Relaxed structures from a DFT study of these cases:
- an O vacancy with added F near the interface of HfO2/SiO2 on Si0.75Ge0.25(001) strained to Si
- an O vacancy near the interface of HfO2/SiO2 on Si0.75Ge0.25(001) strained to Si

They can include metastable forms and reference structures, such as a clean host or a free molecule. Learned potentials proposed many of the starting structures, and made any amorphous part.

A periodic cell (FGe22H4Hf33O129Si100, net moment 1 μB), relaxed in r2SCAN:
289
Lattice="10.8885 0 0 0 10.8885 0 1.0626 -0.3853 38.1647" pbc="T T T"
O 2.831 2.785 0.08
O 8.299 8.153 0.122
Si 4.042 3.877 0.218
Si 9.469 9.284 0.193
Si 1.587 1.763 0.328
Si 1.992 7.071 0.292
Si 4.059 9.405 0.271
Si 7.197 6.994 0.395
Si 7.496 1.815 0.485
Si 9.134 3.587 0.479
Ge 2.82 0.073 1.536
Si 0.236 8.154 1.493
Si 8.511 0.066 1.632
Si 5.67 2.791 1.603
Si 3.066 5.523 1.636
Ge 5.579 8.198 1.619
Ge 8.296 5.406 1.726
Ge 0.058 2.773 1.759
Si 4.283 1.395 2.93
Ge 1.546 4.232 2.99
Si 9.798 6.809 2.953
Si 1.509 9.542 2.963
Ge 7.008 9.632 2.96
Si 6.906 4.112 3.128
Si 4.327 6.829 3.105
Si 9.757 1.314 3.171
Ge 2.92 2.756 4.348
Ge 8.391 8.178 4.338
Si 5.602 0.063 4.364
Si 8.334 2.736 4.421
Si 0.19 5.53 4.427
Si 2.901 8.223 4.362
Si 0.249 -0.023 4.464
Si 5.643 5.497 4.508
Si 6.96 1.391 5.744
Si 1.551 6.88 5.746
Si 1.577 1.392 5.798
Si 4.246 4.128 5.772
Si 9.721 4.121 5.773
Si 7.033 6.854 5.821
Si 9.726 9.542 5.761
Si 4.272 9.575 5.761
Ge 8.34 0.026 7.122
Ge 5.596 2.742 7.136
Ge 2.892 5.506 7.145
Si 2.954 0.07 7.163
Si 11.084 2.759 7.152
Si 8.398 5.494 7.173
Si 5.647 8.226 7.157
Ge 11.053 8.176 7.16
Si 9.716 1.394 8.508
Si 1.533 4.134 8.538
Ge 6.98 4.138 8.539
Si 4.302 6.846 8.522
Ge 1.549 9.599 8.533
Si 4.279 1.403 8.585
Si 9.712 6.83 8.595
Si 6.992 9.572 8.558
Si 11.013 0.038 9.901
Si 5.678 0.068 9.939
Ge 8.338 2.708 9.947
Si 2.933 2.829 9.901
Si 5.606 5.497 9.929
Si 11.093 5.482 9.943
Ge 2.947 8.2 9.93
Si 8.342 8.215 9.934
Si 1.526 1.436 11.123
Si 9.692 4.135 11.252
Si 1.571 6.834 11.324
Si 6.954 6.859 11.265
Si 4.343 9.591 11.263
Si 9.68 9.572 11.342
Si 6.984 1.368 11.431
Si 4.292 4.153 11.362
Ge 2.926 0.132 12.485
Ge 11.037 2.706 12.548
Ge 8.324 5.512 12.651
Si 2.974 5.572 12.737
Ge 5.637 8.214 12.723
Si 11.082 8.204 12.66
Si 8.323 -0.028 12.827
Si 5.654 2.801 12.785
Ge 1.508 4.146 13.906
Si 1.615 9.625 13.864
Si 4.244 1.382 14.031
Si 9.685 6.9 14.008
Si 9.741 1.362 14.057
Si 6.998 4.199 14.179
Si 4.255 6.947 14.228
Ge 6.974 9.486 14.351
Si 2.6 2.538 15.224
Si 0.507 0.215 15.282
Si 8.694 3.011 15.325
Si 10.837 5.307 15.253
Si 3.209 8.803 15.363
Si 4.991 10.48 15.379
Si 5.977 5.921 15.501
O 1.537 1.408 15.74
O 9.784 4.154 15.819
Si 7.365 7.822 16.167
H 0.729 5.913 16.351
O 8.18 2.2 16.65
O 3.101 3.292 16.569
O 11.11 10.29 16.682
H 5.25 0.063 16.767
O 2.377 8.665 16.808
O 5.253 5.474 16.915
O 8.673 7.732 17.157
F 6.255 8.393 17.21
Si 1.161 9.367 17.651
Si 2.645 3.339 18.121
O 6.536 3.551 18.087
Si 7.896 2.676 18.171
O 1.121 3.932 18.248
O 10.072 5.821 18.237
Si 5.375 4.655 18.291
O 11.05 8.256 18.277
Si 9.693 7.383 18.376
O 2.717 1.85 18.728
O 9.287 3.372 18.678
O 3.885 4.186 18.77
O 1.839 10.239 18.84
Si 10.556 4.4 18.852
O 7.465 1.444 19.101
O 5.973 5.566 19.488
Si 2.05 0.729 19.673
O 8.966 7.653 19.829
O 0.579 1.316 20.068
O 6.701 10.027 20.147
Si 7.552 0.51 20.406
O 10.777 4.631 20.426
O 9.152 0.236 20.596
O 2.919 0.515 21.015
Si 6.404 5.146 20.993
Si 10.405 1.014 21.224
O 7.849 4.484 21.246
Si 9.193 7.94 21.412
Hf 6.015 8.75 21.46
O 5.296 4.109 21.605
O 6.398 6.612 21.707
O 10.367 8.908 21.742
O 7.087 1.181 21.794
O 3.263 5.709 21.826
Hf 9.726 4.421 22.015
O 10.03 2.375 22.097
O 4.165 8.181 22.053
O 7.859 8.529 22.241
O 2.855 3.094 22.314
O 9.332 6.536 22.274
O 1.562 7.655 22.3
Si 3.895 4.314 22.353
O 11.066 0.24 22.49
Si 3.023 7.138 22.531
O 5.415 10.223 22.725
Hf 3.139 0.989 22.928
O 11.3 4.781 23.322
Hf 0.702 9.189 23.276
O 2.594 9.911 23.44
Hf 7.583 6.596 23.523
Hf 6.584 0.807 23.681
O 4.899 1.901 23.726
O 1.597 1.774 23.896
O 3.844 4.543 24.013
O 6.473 4.958 23.988
Hf 10.44 1.492 24.127
O 8.864 4.82 24.133
O 8.412 1.931 24.176
O 3.349 7.155 24.206
O 5.882 7.568 24.228
Hf 1.847 3.786 24.341
Hf 4.447 9.148 24.279
O 11.473 7.784 24.814
Hf 10.434 5.995 24.905
O 10.641 10.55 24.891
O 8.74 7.419 24.965
O 6.219 10.109 25.046
O 3.712 0.293 25.214
Hf 7.504 3.558 25.181
Hf 5.038 5.872 25.151
O 11.002 3.028 25.421
O 1.381 5.436 25.64
O 6.574 1.629 25.697
Hf 4.537 2.152 25.864
O 2.716 2.969 26.066
O 5.585 3.964 26.1
Hf 2.16 7.277 26.171
O 3.714 8.732 26.183
O 6.704 6.226 26.487
O 3.761 5.983 26.674
O 8.599 9.732 26.684
O 9.794 5.956 26.78
Hf 10.52 10.377 26.948
Hf 6.817 10.607 26.91
O 1.451 0.734 27.008
Hf 8.297 7.549 26.954
O 1.279 9.078 27.026
O 7.995 3.716 27.072
Hf 3.018 10.434 27.056
O 9.92 1.41 27.189
Hf 0.939 2.674 27.322
O 4.685 0.858 27.507
O 6.488 8.781 27.714
Hf 6.509 4.878 28.059
O 1.946 6.867 28.233
O 9.971 7.911 28.183
O 7.259 1.095 28.346
O 10.387 3.871 28.364
Hf 8.875 2.452 28.536
O 2.237 3.755 28.482
O 4.9 3.643 28.631
Hf 3.381 5.434 28.658
O 8.023 6.134 28.715
Hf 9.956 5.814 28.913
O 5.224 6.357 29.011
O 2.77 9.683 29.021
O 10.619 10.297 29.033
Hf 0.835 8.474 29.135
Hf 5.591 1.844 29.361
O 0.921 1.829 29.506
Hf 5.759 8.298 29.546
O 7.298 3.429 29.562
O 5.402 10.453 29.819
O 3.723 1.473 30.055
O 11.068 6.902 30.274
O 9.274 1.842 30.433
Hf 2.351 2.935 30.361
O 2.895 5.081 30.543
O 7.379 8.182 30.52
Hf 10.895 0.453 30.743
Hf 3.596 10.329 30.676
O 9.534 4.632 30.892
O 4.395 8.438 31.046
O 0.921 9.327 31.044
O 5.846 2.469 31.395
Hf 7.924 3.209 31.551
O 1.942 0.825 31.76
O 1.047 3.653 31.814
Si 10.57 4.471 32.112
Si 7.705 8.373 32.091
O 3.496 3.348 32.229
O 7.064 4.896 32.221
Hf 11.159 7.835 32.296
O 9.876 0.058 32.437
O 2.385 7.18 32.418
O 9.165 7.809 32.356
O 7.457 9.919 32.474
Hf 2.506 5.152 32.619
Si 4.827 2.569 32.669
O 7.801 1.673 32.787
O 11.227 5.781 32.78
O 6.491 7.558 32.901
O 3.206 9.807 32.859
O 4.257 1.087 33.047
Si 8.403 0.214 33.081
Si 2.743 0.446 33.149
O 4.714 5.911 33.094
Hf 4.047 7.921 33.114
O 9.741 3.559 33.209
Si 6.365 5.906 33.236
O 5.435 3.295 33.999
O 11.191 8.699 34.082
O 1.916 0.757 34.464
O 2.427 5.165 34.582
O 7.177 5.811 34.649
O 8.254 0.038 34.706
Si 9.964 3.412 34.871
O 3.407 7.579 34.972
O 11.493 2.864 35.204
O 8.773 2.485 35.412
O 9.627 4.893 35.411
O 9.249 7.45 35.388
O 3.476 2.525 35.476
Si 5.103 2.779 35.526
Si 10.748 8.12 35.514
Si 1.944 1.944 35.579
Si 8.479 6.04 35.606
Si 2.427 6.421 35.598
Si 7.791 1.217 35.71
O 6.179 1.544 35.665
O 11.809 6.956 35.88
O 5.437 3.78 36.773
O 10.805 9.201 36.758
O 1.846 1.263 37.045
O 2.835 5.855 37.071
O 7.863 5.974 37.108
O 8.111 0.758 37.217
H 5.771 9.594 37.228
H 10.698 3.637 37.327
O 4.005 7.922 37.962

A periodic cell (FGe22H4Hf33O129Si100, charge -2, net moment 1 μB), relaxed in r2SCAN:
289
Lattice="10.8885 0 0 0 10.8885 0 1.0626 -0.3853 38.1647" pbc="T T T"
O 2.858 2.779 0.077
O 8.328 8.147 0.122
Si 4.06 3.881 0.216
Si 9.488 9.289 0.19
Si 1.608 1.764 0.328
Si 2.013 7.077 0.286
Si 4.091 9.405 0.276
Si 7.217 6.998 0.398
Si 7.515 1.816 0.479
Si 9.16 3.583 0.48
Ge 2.846 0.071 1.536
Si 0.261 8.158 1.489
Si 8.53 0.067 1.628
Si 5.693 2.792 1.599
Si 3.081 5.524 1.629
Ge 5.607 8.198 1.63
Ge 8.321 5.404 1.723
Ge 0.083 2.769 1.765
Si 4.316 1.389 2.931
Ge 1.577 4.226 2.994
Si 9.829 6.805 2.952
Si 1.539 9.534 2.963
Ge 7.041 9.629 2.967
Si 6.935 4.103 3.124
Si 4.349 6.819 3.101
Si 9.783 1.304 3.17
Ge 8.425 8.172 4.343
Si 5.634 0.055 4.369
Si 8.363 2.724 4.422
Ge 2.956 2.75 4.35
Si 0.22 5.522 4.429
Si 2.929 8.211 4.364
Si 0.278 -0.034 4.461
Si 5.666 5.482 4.498
Si 1.612 1.379 5.791
Si 6.997 1.379 5.752
Si 4.285 4.116 5.78
Si 9.753 4.107 5.772
Si 7.056 6.837 5.806
Si 1.587 6.864 5.753
Si 9.765 9.53 5.771
Si 4.305 9.558 5.762
Ge 8.381 0.013 7.134
Si 0.235 2.741 7.147
Ge 5.632 2.726 7.145
Si 2.987 0.056 7.157
Ge 2.932 5.49 7.154
Si 8.417 5.479 7.157
Ge 0.203 8.159 7.171
Si 5.679 8.198 7.153
Si 9.768 1.382 8.521
Si 1.572 4.107 8.537
Ge 7.021 4.125 8.542
Si 4.345 6.823 8.54
Si 7.03 9.536 8.549
Ge 1.597 9.582 8.539
Si 4.313 1.376 8.585
Si 9.729 6.804 8.582
Si 5.711 0.017 9.922
Si 11.066 0.014 9.913
Ge 8.393 2.704 9.947
Si 2.971 2.799 9.903
Si 11.098 5.445 9.913
Si 5.651 5.468 9.949
Ge 2.994 8.19 9.945
Si 8.378 8.19 9.941
Si 1.583 1.399 11.148
Si 9.735 4.12 11.284
Si 1.556 6.814 11.268
Si 7.014 6.83 11.29
Si 4.413 9.552 11.301
Si 7.03 1.329 11.373
Si 4.326 4.113 11.369
Si 9.718 9.553 11.35
Ge 3.008 0.111 12.517
Ge 11.08 2.666 12.562
Si 5.724 2.725 12.743
Ge 8.357 5.468 12.698
Si 2.956 5.568 12.653
Si 11.132 8.192 12.662
Si 8.366 -0.022 12.806
Ge 5.69 8.143 12.78
Ge 1.61 4.085 13.881
Si 1.683 9.595 13.873
Si 9.785 1.332 14.092
Si 4.346 1.351 14.076
Si 9.79 6.849 14.058
Si 6.963 4.152 14.158
Si 4.245 6.832 14.189
Ge 7.058 9.5 14.347
Si 2.754 2.575 15.24
Si 10.945 5.203 15.225
Si 0.615 0.207 15.301
Si 8.687 3.011 15.3
Si 4.967 4.877 15.281
Si 3.294 8.727 15.336
Si 5.075 10.399 15.382
Si 8.354 7.873 15.627
O 1.647 1.407 15.673
O 9.823 4.115 15.79
F 7.235 6.771 15.949
H 0.817 5.808 16.341
O 8.121 2.257 16.64
O 3.019 3.259 16.689
O 11.277 10.285 16.723
H 5.314 -0.068 16.794
O 2.519 8.64 16.821
O 5.138 5.347 16.884
O 8.993 8.129 17.119
Si 1.343 9.372 17.692
Si 7.825 2.704 18.165
Si 2.565 3.361 18.222
O 6.402 3.473 18.172
O 10.061 5.916 18.153
O 1.033 3.938 18.297
Si 5.279 4.635 18.31
Si 9.844 7.508 18.366
O 11.277 8.259 18.392
O 9.179 3.486 18.657
Si 10.47 4.487 18.829
O 2.699 1.9 18.867
O 3.785 4.243 18.866
O 2.042 10.247 18.861
O 7.504 1.414 19.062
O 5.939 5.574 19.463
Si 2.098 0.714 19.764
O 9.031 7.719 19.781
O 0.573 1.19 20.085
O 6.667 10.008 20.095
Si 7.549 0.474 20.363
O 10.683 4.745 20.399
O 9.14 0.169 20.556
Si 6.378 5.158 20.972
O 2.928 0.524 21.122
Si 10.364 0.969 21.22
O 7.82 4.504 21.261
Si 9.213 7.953 21.381
Hf 6.001 8.754 21.447
O 5.278 4.126 21.603
O 6.376 6.628 21.684
O 10.403 8.896 21.72
O 7.115 1.146 21.755
O 3.257 5.71 21.874
O 10.001 2.371 22.03
Hf 9.713 4.415 22.02
O 4.144 8.191 22.058
O 9.323 6.548 22.245
O 7.867 8.541 22.19
O 2.835 3.113 22.336
O 1.546 7.645 22.331
Si 3.893 4.313 22.386
O 10.945 0.218 22.533
Si 3.011 7.144 22.551
O 5.444 10.205 22.713
Hf 3.152 1.063 23.047
O 11.283 4.752 23.329
Hf 0.691 9.202 23.289
Hf 7.582 6.608 23.491
O 2.566 9.912 23.464
O 5.022 1.943 23.618
Hf 6.621 0.804 23.653
O 1.488 1.778 23.883
O 6.457 4.992 23.999
Hf 10.389 1.502 24.134
O 8.385 1.987 24.141
O 3.874 4.524 24.056
O 8.842 4.848 24.121
O 3.345 7.167 24.224
O 5.877 7.591 24.2
Hf 4.432 9.167 24.252
Hf 1.857 3.734 24.387
O 11.447 7.8 24.822
Hf 10.44 5.991 24.892
O 8.718 7.443 24.942
O 10.597 10.567 24.92
O 6.172 10.131 25.047
O 3.693 0.357 25.142
Hf 7.469 3.58 25.172
Hf 5.03 5.921 25.156
O 10.947 3.049 25.454
O 1.374 5.468 25.646
O 6.55 1.663 25.674
Hf 4.461 2.268 25.691
O 5.577 4.033 26.14
O 2.636 3.013 26.183
Hf 2.139 7.316 26.171
O 3.685 8.791 26.166
O 6.672 6.3 26.495
O 3.752 6.037 26.69
O 8.538 9.783 26.681
O 9.771 5.997 26.771
Hf 6.732 -0.21 26.893
Hf 8.267 7.608 26.921
O 1.4 0.761 27.017
O 1.25 9.114 27.022
Hf 10.47 10.388 26.955
Hf 3.008 10.517 27.012
O 7.971 3.763 27.063
O 9.872 1.426 27.216
Hf 0.893 2.707 27.34
O 4.657 0.896 27.468
O 6.444 8.834 27.711
Hf 6.472 4.927 28.043
O 9.954 7.978 28.148
O 1.916 6.908 28.238
O 7.212 1.143 28.352
O 10.333 3.911 28.381
Hf 8.824 2.494 28.519
O 2.149 3.843 28.535
O 4.838 3.727 28.663
Hf 3.358 5.476 28.661
O 8.001 6.183 28.704
Hf 9.926 5.865 28.879
O 5.202 6.412 29.018
O 2.749 9.728 28.988
Hf 0.824 8.521 29.116
O 10.59 10.332 29.055
Hf 5.524 1.893 29.302
O 0.897 1.87 29.525
O 7.249 3.48 29.549
Hf 5.734 8.349 29.53
O 5.356 10.494 29.815
O 3.677 1.511 30.045
O 11.022 6.961 30.267
O 9.236 1.884 30.429
Hf 2.328 2.986 30.364
O 7.356 8.234 30.513
O 2.898 5.144 30.568
Hf 10.867 0.5 30.736
Hf 3.548 10.361 30.653
O 9.495 4.666 30.91
O 4.361 8.476 31.043
O 0.942 9.37 31.039
O 5.813 2.5 31.379
Hf 7.883 3.241 31.52
O 1.919 0.864 31.773
O 1.024 3.703 31.815
Si 10.539 4.511 32.117
Si 7.683 8.424 32.079
O 3.471 3.385 32.241
O 7.045 4.93 32.225
Hf 11.141 7.879 32.27
O 9.85 0.093 32.434
O 2.359 7.22 32.426
O 9.146 7.873 32.356
O 7.423 9.967 32.47
Hf 2.478 5.191 32.609
Si 4.809 2.604 32.66
O 7.779 1.721 32.792
O 11.198 5.826 32.778
O 6.48 7.599 32.898
O 3.194 9.844 32.868
Si 8.377 0.258 33.07
Si 2.732 0.481 33.148
O 4.241 1.128 33.061
O 4.705 5.953 33.103
Hf 4.03 7.96 33.095
O 9.745 3.588 33.23
Si 6.353 5.948 33.233
O 5.426 3.324 33.995
O 11.182 8.726 34.077
O 1.911 0.785 34.473
O 2.417 5.196 34.581
O 7.174 5.85 34.648
O 8.242 0.071 34.698
Si 9.965 3.44 34.88
O 3.4 7.617 34.971
O 11.493 2.89 35.224
O 8.777 2.511 35.43
O 9.623 4.918 35.43
O 9.247 7.476 35.393
O 3.474 2.556 35.488
Si 5.101 2.808 35.52
Si 10.748 8.145 35.506
Si 1.944 1.969 35.586
Si 8.475 6.068 35.606
Si 2.427 6.454 35.589
Si 7.79 1.244 35.709
O 6.178 1.574 35.669
O 11.808 6.984 35.884
O 5.441 3.804 36.772
O 10.807 9.223 36.757
O 1.857 1.277 37.05
O 2.841 5.878 37.06
O 7.859 5.998 37.109
O 8.115 0.768 37.211
H 5.809 9.59 37.234
H 10.729 3.637 37.332
O 4.042 7.92 37.963

A periodic cell (FGe22H4Hf33O129Si100, charge -1), relaxed in r2SCAN:
289
Lattice="10.8885 0 0 0 10.8885 0 1.0626 -0.3853 38.1647" pbc="T T T"
O 2.837 2.767 0.069
O 8.306 8.136 0.118
Si 4.042 3.864 0.237
Si 9.47 9.272 0.215
Si 1.59 1.751 0.34
Si 1.993 7.061 0.308
Si 4.062 9.39 0.296
Si 7.2 6.984 0.415
Si 7.494 1.803 0.502
Si 9.132 3.57 0.501
Si 0.237 8.139 1.513
Ge 2.82 0.058 1.556
Si 8.506 0.052 1.648
Si 5.669 2.774 1.621
Si 3.062 5.508 1.649
Ge 5.582 8.182 1.643
Ge 8.296 5.392 1.746
Ge 0.062 2.758 1.776
Si 4.287 1.377 2.955
Ge 1.551 4.214 3.014
Si 9.802 6.79 2.976
Si 1.512 9.524 2.984
Ge 7.012 9.615 2.987
Si 6.908 4.092 3.147
Si 4.327 6.808 3.123
Si 9.761 1.294 3.186
Si 5.605 0.045 4.388
Ge 2.923 2.734 4.374
Si 8.341 2.715 4.438
Si 0.194 5.512 4.45
Si 2.906 8.203 4.382
Ge 8.395 8.158 4.363
Si 0.251 -0.044 4.479
Si 5.641 5.474 4.524
Si 1.578 1.364 5.822
Si 6.969 1.372 5.768
Si 4.252 4.107 5.798
Si 9.728 4.1 5.796
Si 7.031 6.827 5.839
Si 1.56 6.858 5.77
Si 9.735 9.523 5.786
Si 4.278 9.552 5.787
Ge 8.351 0.004 7.144
Si 2.958 0.046 7.183
Si 0.202 2.734 7.172
Ge 5.605 2.724 7.157
Ge 2.903 5.486 7.171
Si 8.402 5.474 7.18
Si 5.65 8.197 7.174
Ge 11.057 8.153 7.178
Si 9.731 1.365 8.536
Si 4.287 1.377 8.601
Si 1.539 4.111 8.559
Ge 6.99 4.127 8.555
Si 4.313 6.822 8.556
Si 9.714 6.8 8.605
Si 7 9.54 8.568
Ge 1.552 9.573 8.556
Si 5.686 0.028 9.931
Si 11.025 0.01 9.919
Si 2.95 2.806 9.909
Si 11.086 5.455 9.942
Si 8.364 8.197 9.945
Ge 8.348 2.696 9.951
Si 5.623 5.474 9.952
Ge 2.956 8.174 9.953
Si 1.55 1.402 11.135
Si 9.692 4.123 11.272
Si 1.551 6.805 11.329
Si 6.983 6.836 11.285
Si 4.372 9.554 11.278
Si 6.995 1.333 11.407
Si 4.313 4.122 11.377
Si 9.69 9.556 11.369
Ge 2.963 0.107 12.494
Ge 11.044 2.666 12.53
Si 2.971 5.539 12.699
Ge 8.339 5.476 12.666
Ge 5.66 8.192 12.729
Si 11.096 8.193 12.675
Si 8.341 -0.023 12.804
Si 5.657 2.738 12.762
Ge 1.552 4.076 13.875
Si 1.645 9.609 13.87
Si 4.276 1.34 14.067
Si 9.772 1.324 14.061
Si 7.018 4.097 14.149
Si 9.762 6.821 14.058
Si 4.203 6.952 14.177
Ge 6.992 9.538 14.334
Si 2.634 2.506 15.207
Si 10.916 5.202 15.23
Si 0.542 0.19 15.278
Si 8.736 2.974 15.315
Si 5.721 5.656 15.341
Si 3.253 8.796 15.348
Si 5.025 10.428 15.383
Si 8.401 7.988 15.544
O 1.562 1.387 15.754
O 9.831 4.098 15.847
F 7.059 6.78 15.829
H 0.795 5.835 16.327
O 3.082 3.307 16.56
O 8.175 2.196 16.65
O 11.162 10.256 16.692
H 5.321 -0.023 16.781
O 2.447 8.642 16.818
O 5.21 5.445 16.871
O 8.839 8.017 17.133
Si 1.253 9.374 17.655
Si 2.607 3.381 18.099
O 6.482 3.535 18.071
Si 7.871 2.7 18.15
O 1.081 3.972 18.231
O 10.036 5.899 18.178
Si 5.338 4.653 18.269
Si 9.775 7.484 18.363
O 11.185 8.268 18.366
O 9.235 3.449 18.662
O 2.701 1.914 18.752
O 3.839 4.24 18.761
Si 10.512 4.471 18.803
O 1.938 10.275 18.822
O 7.467 1.48 19.11
O 5.961 5.578 19.448
Si 2.066 0.761 19.67
O 8.994 7.729 19.796
O 0.569 1.291 20.049
O 6.676 10.058 20.139
Si 7.541 0.535 20.404
O 10.735 4.711 20.38
O 9.136 0.245 20.601
O 2.923 0.562 21.025
Si 6.39 5.179 20.962
Si 10.396 1.028 21.212
O 7.832 4.52 21.239
Si 9.193 7.98 21.389
Hf 5.999 8.788 21.466
O 5.281 4.148 21.586
O 6.383 6.648 21.673
O 7.079 1.202 21.795
O 3.249 5.746 21.824
O 10.362 8.942 21.752
Hf 9.721 4.454 21.983
O 4.147 8.218 22.036
O 10.03 2.406 22.064
O 9.321 6.568 22.241
O 7.854 8.559 22.219
O 2.85 3.131 22.319
Si 3.888 4.353 22.348
O 1.548 7.686 22.309
O 11.052 0.272 22.491
Si 3.012 7.175 22.528
O 5.399 10.26 22.728
Hf 3.145 1.023 22.936
O 11.29 4.803 23.305
Hf 0.693 9.225 23.283
O 2.586 9.944 23.442
Hf 7.579 6.624 23.494
Hf 6.584 0.838 23.684
O 4.906 1.942 23.727
O 1.59 1.803 23.891
O 3.841 4.583 24.007
O 6.465 4.995 23.978
Hf 10.435 1.529 24.114
O 8.856 4.855 24.113
O 8.408 1.971 24.163
O 3.344 7.195 24.203
O 5.877 7.603 24.201
Hf 1.844 3.815 24.332
Hf 4.437 9.187 24.285
O 11.46 7.818 24.818
Hf 10.426 6.022 24.892
O 8.727 7.444 24.946
O 10.636 10.591 24.891
O 6.216 10.137 25.048
Hf 5.035 5.912 25.144
O 3.713 0.323 25.212
Hf 7.497 3.594 25.17
O 10.995 3.061 25.415
O 1.376 5.47 25.624
O 6.576 1.662 25.696
Hf 4.531 2.185 25.86
O 2.708 3.004 26.063
O 5.582 4.001 26.093
Hf 2.152 7.307 26.171
O 3.712 8.759 26.188
O 6.695 6.264 26.479
O 3.754 6.012 26.667
O 8.597 9.763 26.679
O 9.789 5.988 26.767
Hf 6.805 -0.252 26.913
Hf 8.293 7.581 26.941
Hf 10.516 10.409 26.947
O 1.452 0.765 27.009
O 1.276 9.11 27.027
O 7.992 3.748 27.061
Hf 3.02 10.465 27.06
O 9.921 1.443 27.191
Hf 0.935 2.704 27.316
O 4.696 0.885 27.506
O 6.495 8.804 27.716
Hf 6.505 4.907 28.048
O 1.94 6.894 28.229
O 9.968 7.939 28.177
O 7.263 1.126 28.346
O 10.384 3.905 28.358
Hf 8.871 2.486 28.534
O 2.233 3.783 28.479
O 4.894 3.678 28.627
Hf 3.378 5.46 28.655
O 8.019 6.164 28.704
Hf 9.951 5.846 28.907
O 5.22 6.386 29.004
O 2.764 9.712 29.027
O 10.615 10.325 29.031
Hf 0.829 8.502 29.137
Hf 5.59 1.875 29.352
O 0.917 1.859 29.505
Hf 5.76 8.322 29.546
O 7.293 3.461 29.557
O 5.406 10.479 29.815
O 3.721 1.5 30.045
O 11.062 6.927 30.27
O 9.272 1.871 30.428
Hf 2.35 2.961 30.358
O 2.895 5.106 30.539
O 7.375 8.194 30.525
Hf 10.893 0.481 30.742
Hf 3.603 10.356 30.677
O 9.531 4.657 30.892
O 4.397 8.464 31.046
O 0.907 9.351 31.046
O 5.842 2.499 31.391
Hf 7.92 3.235 31.551
O 1.94 0.847 31.755
O 1.045 3.677 31.81
Si 10.566 4.492 32.113
Si 7.703 8.393 32.095
O 3.494 3.371 32.226
O 7.064 4.921 32.225
Hf 11.156 7.86 32.306
O 9.872 0.086 32.433
O 2.383 7.203 32.416
O 9.163 7.83 32.357
O 7.455 9.941 32.465
Hf 2.504 5.174 32.62
Si 4.826 2.592 32.67
O 7.795 1.694 32.777
O 11.225 5.803 32.778
O 6.491 7.581 32.91
O 3.201 9.828 32.855
O 4.255 1.105 33.029
Si 8.399 0.237 33.079
Si 2.74 0.467 33.146
O 4.714 5.934 33.092
Hf 4.043 7.941 33.12
O 9.742 3.577 33.209
Si 6.365 5.927 33.245
O 5.431 3.31 34.003
O 11.18 8.716 34.091
O 1.914 0.773 34.461
O 2.433 5.182 34.578
O 8.25 0.054 34.7
O 7.173 5.827 34.656
Si 9.965 3.423 34.877
O 3.404 7.593 34.971
O 11.495 2.875 35.202
O 8.771 2.494 35.404
O 9.624 4.904 35.411
O 9.245 7.458 35.39
O 3.475 2.534 35.47
Si 5.102 2.788 35.536
Si 10.743 8.129 35.526
Si 1.943 1.952 35.589
Si 8.475 6.05 35.621
Si 2.427 6.431 35.606
Si 7.791 1.226 35.718
O 6.179 1.551 35.657
O 11.805 6.959 35.865
O 5.437 3.78 36.785
O 10.808 9.198 36.774
O 1.849 1.263 37.047
O 2.832 5.861 37.071
O 7.862 5.974 37.118
O 8.114 0.763 37.217
H 10.683 3.611 37.339
H 5.777 9.578 37.251
O 4.012 7.908 37.971
